Relaxed structures from a DFT study of gaseous CH3Cl; name: chloromethane

They can include metastable forms and fragments. An ion may have rearranged or come apart. Learned potentials proposed many of the starting structures.

The cation of CH3Cl (1 C, 1 Cl and 3 H atoms, charge +1, doublet), relaxed in ωB97X-D3(BJ):
5
pbc="F F F"
C -0.014 0.152 0.048
H 0.014 0.92 -0.727
H -0.685 0.31 0.896
H 1.02 0.01 0.449
Cl -0.334 -1.391 -0.667

The anion of CH3Cl (1 C, 1 Cl and 3 H atoms, charge -1, doublet), relaxed in ωB97X-D3(BJ):
5
pbc="F F F"
C 0.161 0.431 0.57
H -0.078 -0.208 -0.279
H -0.388 1.35 0.744
H 0.951 0.163 1.262
Cl -0.646 -1.736 -2.296
